Relaxed surfaces of Pt2SbGa (Pmmn)

Miller indices refer to the conventional cell with roughly a = 3.9 Å, b = 5.5 Å, c = 6.6 Å. A slab's termination, or an adsorbate's site, needn't be the most stable one. Unless it was free, the lattice is the bulk crystal's, which may come from another functional.

A (001) slab (4 Ga, 8 Pt and 4 Sb atoms), relaxed in RPBE:
16
Lattice="4.0927 0 0 0 5.5459 0 0 0 26.9387" pbc="T T F"
Sb 1.023 1.386 7.291
Pt 3.07 2.781 8.51
Pt 3.07 5.538 8.51
Ga 1.023 4.159 9.324
Ga 3.07 1.386 10.663
Pt 1.023 0.011 11.622
Pt 1.023 2.762 11.622
Sb 3.07 4.159 12.845
Sb 1.023 1.386 14.094
Pt 3.07 2.784 15.317
Pt 3.07 5.535 15.317
Ga 1.023 4.159 16.276
Ga 3.07 1.386 17.615
Pt 1.023 0.008 18.428
Pt 1.023 2.765 18.428
Sb 3.07 4.159 19.647
